Relaxed crystal structures

Sr3Al3TaSi2O14 (P321), relaxed in HSE06:
{"group": "P321", "cell": {"a": 8.241, "c": 5.008}, "sites": [["Sr", "3e", 0.4254, 0, 0], ["Al", "3f", 0.7418, 0, 0.5], ["Ta", "1a", 0, 0, 0], ["Si", "2d", "1/3", "2/3", 0.4717], ["O", "2d", "1/3", "2/3", 0.7901], ["O", "6g", 0.1035, 0.2224, 0.7641], ["O", "6g", 0.1645, 0.6926, 0.3428]]}

Sr3Al3NbSi2O14 (P321), relaxed in HSE06:
{"group": "P321", "cell": {"a": 8.235, "c": 5.007}, "sites": [["Sr", "3e", 0.425, 0, 0], ["Al", "3f", 0.7422, 0, 0.5], ["Nb", "1a", 0, 0, 0], ["Si", "2d", "1/3", "2/3", 0.4715], ["O", "2d", "1/3", "2/3", 0.7899], ["O", "6g", 0.1027, 0.2218, 0.7641], ["O", "6g", 0.1645, 0.6928, 0.3425]]}

Sr3Ga3TaSi2O14 (P321), relaxed in HSE06:
{"group": "P321", "cell": {"a": 8.327, "c": 5.079}, "sites": [["Sr", "3e", 0.4263, 0, 0], ["Ga", "3f", 0.7446, 0, 0.5], ["Ta", "1a", 0, 0, 0], ["Si", "2d", "1/3", "2/3", 0.5358], ["O", "2d", "1/3", "2/3", 0.222], ["O", "6g", 0.0957, 0.2209, 0.2307], ["O", "6g", 0.166, 0.6903, 0.6682]]}

La3Zn3Ge2SbO14 (P321), relaxed in HSE06:
{"group": "P321", "cell": {"a": 8.349, "c": 5.233}, "sites": [["La", "3e", 0.4186, 0, 0], ["Zn", "3f", 0.7611, 0, 0.5], ["Ge", "2d", "1/3", "2/3", 0.5518], ["Sb", "1a", 0, 0, 0], ["O", "2d", "1/3", "2/3", 0.2191], ["O", "6g", 0.0829, 0.2223, 0.2188], ["O", "6g", 0.1495, 0.6761, 0.6999]]}

Ba3Ga3TaSi2O14 (P321), relaxed in HSE06:
{"group": "P321", "cell": {"a": 8.554, "c": 5.191}, "sites": [["Ba", "3e", 0.4288, 0, 0], ["Ga", "3f", 0.7432, 0, 0.5], ["Ta", "1a", 0, 0, 0], ["Si", "2d", "1/3", "2/3", 0.5195], ["O", "2d", "1/3", "2/3", 0.2126], ["O", "6g", 0.1075, 0.2161, 0.2259], ["O", "6g", 0.1747, 0.6988, 0.6444]]}
